Relaxed structures: In0.125Ga0.875As/Al0.5625Ga0.4375As on GaAs(001)

Each layer is strained to the substrate's lattice, and an alloy is one quasirandom cell.

A superlattice of the two layers (Al13As48Ga31In4), relaxed in r2SCAN:
96
Lattice="7.9917 0 0 0 7.9917 0 0 0 34.2689" pbc="T T T"
Ga 0.022 4.021 0.712
Ga 3.976 4.015 0.727
In 0.024 7.98 0.715
Ga 3.97 7.973 0.729
As 5.999 4.094 2.09
As 1.996 4 2.187
As 5.903 7.895 2.174
As 2.085 0.005 2.273
In 5.984 2.02 3.628
Ga 2.012 5.981 3.647
Ga 5.979 5.975 3.638
Ga 2.016 2.019 3.652
As 0.088 1.999 5.135
As 3.998 5.978 5.077
As 7.99 5.993 5.055
As 3.914 2.007 5.157
Ga 0.016 4.012 6.511
Ga 3.985 4.01 6.513
Ga 0.015 7.976 6.511
Ga 3.983 7.973 6.514
As 2.013 4.009 7.923
As 5.983 3.996 7.902
As 1.999 7.979 7.943
As 5.994 7.991 7.923
Ga 2.014 2.012 9.334
Ga 5.979 2.011 9.334
Ga 2.013 5.981 9.334
Ga 5.977 5.98 9.332
As 0.002 2.084 10.711
As 0.01 5.91 10.69
As 3.996 1.994 10.79
As 3.982 5.996 10.77
Ga 0.021 4.011 12.195
Ga 3.983 4.008 12.198
In 0.023 7.981 12.219
Ga 3.978 7.977 12.211
As 5.998 4.08 13.573
As 2.003 3.995 13.657
As 5.898 7.9 13.674
As 2.097 0.005 13.758
Ga 2.027 2.024 15.133
In 5.982 2.022 15.134
Ga 2.02 5.971 15.121
Ga 5.973 5.963 15.117
As 7.991 5.989 16.523
As 0.102 1.999 16.623
As 3.997 5.967 16.568
As 3.908 2.014 16.665
Al 0.021 4.018 17.981
Ga 3.978 4.015 18.035
Al 0.021 7.967 17.979
Al 3.978 7.965 17.997
As 1.983 4.016 19.436
As 6.008 3.997 19.393
As 1.995 7.968 19.422
As 5.999 7.986 19.379
Al 1.996 1.996 20.813
Ga 5.996 1.996 20.805
Ga 5.997 5.992 20.811
Ga 1.996 5.992 20.855
As 3.997 1.994 22.222
As 7.991 1.994 22.227
As 4.007 5.997 22.24
As 7.981 5.998 22.244
Al 4.001 0.004 23.646
Al 7.986 0.004 23.647
Ga 4 3.994 23.64
Ga 7.986 3.994 23.641
As 1.996 0.001 25.05
As 5.995 0.004 25.056
As 1.996 3.994 25.057
As 5.994 3.99 25.061
Al 1.992 1.995 26.467
Al 5.996 1.993 26.473
Al 1.991 5.996 26.464
Ga 5.994 5.994 26.467
As 3.995 1.985 27.869
As 7.989 1.996 27.888
As 3.992 6.007 27.873
As 7.99 5.997 27.892
Al 3.999 0.003 29.306
Al 7.985 0.003 29.312
Ga 3.998 3.995 29.259
Al 7.985 3.994 29.297
As 2 0.012 30.715
As 5.988 0.005 30.733
As 2.017 3.983 30.675
As 5.969 3.994 30.694
Al 2.018 2.017 32.127
Ga 5.966 2.018 32.142
Ga 2.016 5.975 32.082
Ga 5.965 5.977 32.127
As 0.004 2.098 33.495
As 0.018 5.907 33.456
As 3.985 1.999 33.594
As 3.965 5.993 33.552
